Relaxed surfaces of Zr6C5 (C2/m)

Miller indices refer to the conventional cell with roughly a = 5.8 Å, b = 10.0 Å, c = 5.8 Å, beta = 109.6°. A slab's termination, or an adsorbate's site, needn't be the most stable one. Unless it was free, the lattice is the bulk crystal's, which may come from another functional.

A (131) slab (25 C and 30 Zr atoms), relaxed in r2SCAN:
55
Lattice="7.459 0 0 2.9957 8.967 0 0 0 24.6037" pbc="T T F"
Zr 5.264 0.765 7.565
C 3.017 1.484 7.639
C 5.954 2.984 7.596
C 8.924 4.496 7.64
C 7.496 7.487 7.597
C 10.448 8.963 7.595
Zr 8.175 2.222 7.709
Zr 3.718 3.6 7.692
Zr 6.82 5.179 7.656
Zr 9.61 6.805 7.687
Zr 5.305 8.342 7.695
C 0.749 2.239 9.936
C 3.747 3.722 9.905
Zr 1.523 4.49 9.892
C 6.727 5.226 9.914
C 9.697 6.744 9.904
C 5.237 8.235 9.924
Zr 3.061 8.936 9.942
Zr 2.91 1.542 10.001
Zr 6.02 3.079 9.966
Zr 4.457 5.963 10.017
Zr 7.436 7.377 9.972
Zr 5.253 8.237 12.216
C 0 0 12.302
C 2.984 1.506 12.312
Zr 8.169 2.138 12.314
C 5.961 2.998 12.318
Zr 3.815 3.685 12.286
Zr 6.64 5.282 12.318
C 4.493 5.969 12.286
Zr 2.286 6.829 12.29
C 7.471 7.461 12.292
Zr 5.202 0.73 12.388
Zr 3.019 1.59 14.632
Zr 5.998 3.004 14.587
Zr 4.435 5.888 14.638
Zr 7.545 7.425 14.603
Zr 7.394 0.031 14.662
C 5.218 0.732 14.68
C 0.758 2.223 14.7
C 3.727 3.741 14.69
Zr 8.932 4.477 14.712
C 6.708 5.245 14.698
C 9.705 6.728 14.668
Zr 5.15 0.625 16.908
Zr 0.844 2.162 16.916
Zr 3.635 3.788 16.948
Zr 6.737 5.367 16.912
Zr 2.28 6.745 16.894
C 0.007 0.004 17.008
C 2.959 1.48 17.006
C 1.531 4.471 16.963
C 4.501 5.983 17.008
C 7.438 7.483 16.964
Zr 5.191 8.202 17.039

A (10-1) slab (25 C and 30 Zr atoms), relaxed in r2SCAN:
55
Lattice="6.6726 0 0 0 10.0013 0 0 0 24.6765" pbc="T T F"
Zr 3.322 0 7.568
C 1.69 1.662 7.634
C 4.997 1.689 7.644
C 1.69 8.34 7.634
C 4.997 8.312 7.644
Zr 3.392 3.234 7.733
Zr 6.608 3.245 7.689
C 5.024 5.001 7.667
Zr 3.392 6.767 7.733
Zr 6.608 6.756 7.689
Zr 0.004 0 7.767
C -0.001 3.315 9.943
C 3.334 3.318 9.943
Zr 5.013 5.001 9.891
C -0.001 6.687 9.943
C 3.334 6.684 9.943
C 0 0 9.972
Zr 1.622 1.723 9.975
Zr 5.051 1.723 10.032
Zr 1.622 8.278 9.975
Zr 5.051 8.279 10.032
Zr 1.67 5.001 10.076
Zr 0.008 0 12.241
C 1.668 1.689 12.338
C 5.004 1.678 12.338
Zr 3.287 3.26 12.318
C 1.668 5.001 12.338
Zr 3.287 6.742 12.318
C 1.668 8.312 12.338
C 5.004 8.323 12.338
Zr 3.328 0 12.436
Zr 0.049 3.26 12.358
Zr 0.049 6.742 12.358
Zr 4.958 1.723 14.645
Zr 1.667 5.001 14.601
Zr 4.958 8.279 14.645
C 3.336 0 14.705
Zr 1.714 1.723 14.702
C 0.002 3.318 14.733
C 3.337 3.315 14.733
C 0.002 6.684 14.733
C 3.337 6.687 14.733
Zr 1.714 8.278 14.702
Zr 4.996 5.001 14.785
Zr 3.332 0 16.909
Zr 6.617 3.234 16.944
Zr 6.617 6.767 16.944
C 1.646 1.662 17.042
C 5.012 1.689 17.033
Zr 3.401 3.245 16.988
C 4.985 5.001 17.01
Zr 3.401 6.756 16.988
C 1.646 8.34 17.042
C 5.012 8.312 17.033
Zr 0.015 0 17.109
